Relaxed point defects in Sc2AgGe2 (P4/mbm)

Each is one defect in a periodic cell, named by the atoms that it adds and removes. Nearby atoms may have rearranged, and its site needn't be the most stable one. Unless it was free, the lattice is the bulk crystal's, which may come from another functional.

One Sc vacancy (Ag12Ge24Sc23), relaxed in r2SCAN:
59
Lattice="6.8423 6.8423 0 -6.8423 6.8423 0 0 0 11.9924" pbc="T T T"
Sc -1.139 2.282 0
Sc -2.242 5.622 0
Sc 4.597 5.662 0
Sc -4.641 8.021 0
Sc 2.241 8.018 0
Sc -1.188 9.076 0
Sc 1.195 11.458 0
Ge 2.515 5.937 1.917
Ge 0.881 2.557 1.965
Ge -0.864 4.302 1.965
Ge -4.296 5.967 1.996
Ag 6.832 6.84 2.029
Ge -2.538 7.725 1.985
Ge 4.296 7.717 2.001
Ge 0.868 9.377 1.989
Ag 3.419 10.253 2.029
Ge -0.887 11.132 1.989
Ag 3.411 3.429 2.16
Ag 0.008 6.833 2.16
Sc -1.182 2.239 3.99
Sc 1.19 4.612 3.986
Sc -2.226 5.643 3.986
Sc 4.597 5.652 3.989
Sc -4.621 8.037 3.986
Sc 2.231 8.018 3.989
Sc -1.193 9.07 4.015
Sc 1.182 11.446 3.988
Ge 0.873 2.544 5.996
Ag 3.416 3.416 5.996
Ge -0.877 4.294 5.996
Ge -4.304 5.959 5.996
Ge 2.546 5.967 5.996
Ag -0.005 6.837 5.996
Ag 6.841 6.84 5.996
Ge -2.557 7.707 5.996
Ge 4.299 7.72 5.996
Ge 0.883 9.388 5.996
Ag 3.419 10.262 5.996
Ge -0.875 11.146 5.996
Sc -1.182 2.239 8.002
Sc 1.19 4.612 8.006
Sc -2.226 5.643 8.007
Sc 4.597 5.652 8.003
Sc -4.621 8.037 8.007
Sc 2.231 8.018 8.003
Sc -1.193 9.07 7.978
Sc 1.182 11.446 8.005
Ag 3.411 3.429 9.833
Ag 0.008 6.833 9.833
Ge 0.881 2.557 10.028
Ge -0.864 4.302 10.028
Ge -4.296 5.967 9.997
Ag 6.832 6.84 9.963
Ge -2.538 7.725 10.008
Ge 4.296 7.717 9.991
Ge 0.868 9.377 10.003
Ag 3.419 10.253 9.963
Ge -0.887 11.132 10.003
Ge 2.515 5.937 10.075
